LaSrO2Br (I4mm)

LaSrO2Br was built from LaPbO2Br (I4mm; itself a constructed crystal) by replacing Pb by Sr.

VASP relaxed the cell in r2SCAN, with PBE PAW potentials (O, Br, Sr_sv, La), a 520 eV cutoff, Gaussian smearing of 0.02 eV. That geometry also served for the hybrid HSE06 (VASP). A copy was also relaxed with PBEsol (VASP) and the machine-learned potential SevenNet-l3i5+D3(BJ).

Computing times, on virtual CPUs of a shared AMD EPYC server
Method | k-points | One run
r2SCAN (VASP) | 7×7×7 | not given
PBEsol (VASP) | 7×7×7 | not given
revTPSS (VASP) | 7×7×7 | not given
TASK (GPAW) | 7×7×7 | 18 min on 2 CPUs
RS-DDH (VASP) | 4×4×4 | not given
HSE06 (VASP) | 4×4×4 | not given
SevenNet-l3i5+D3(BJ) | n/a | under 1 s on 1 CPU
One run is the wall time to compute the 5-atom cell from scratch, at fixed geometry with those k-points, plus any analysis of its bands, orbitals and charges, which differs between methods. One run of RS-DDH (VASP) leaves out the run for its permittivity.

A machine-learned potential finds that this structure, once disturbed, distorts and gains at least 21 meV per atom. The formation energy's elemental references include the Br2 molecule.

The crystal is tetragonal (I4mm). Its primitive cell in POSCAR format:
LaSrO2Br
1.0
0 -4.154 0
-4.154 0 0
2.077 -2.077 -6.5904
O Br La Sr
2 1 1 1
Direct
0.9102 0.5898 0.1795
0.4102 0.0898 0.1795
0.6641 0.3359 0.6718
0.3347 0.6653 0.3305
0.0044 0.9956 0.9912

La has 4 Br at 3.70 and 4 O at 2.30 Å.

Property | r2SCAN | HSE06 | PBEsol | SevenNet-l3i5+D3(BJ)
Band gap (eV) | 3.58 | 4.31 | 3.04 | n/a
Formation energy (eV/atom) | −3.242 | n/a | −3.008 | −3.047
Volume per atom (Å³) | 22.74 | n/a | 22.02 | 22.43
Bulk modulus (GPa) | 38 | n/a | 38 | 40
Harmonic-mean electron mass (m_e) | 0.492 | n/a | 0.442 | n/a
Harmonic-mean hole mass (m_e) | 2.73 | n/a | n/a | n/a

In r2SCAN the gap is indirect; the valence edge is mainly O p. TASK in the program GPAW disagrees on the band gap, giving 5.45 eV.

At 0 K, PBEsol finds no imaginary vibration at the zone centre.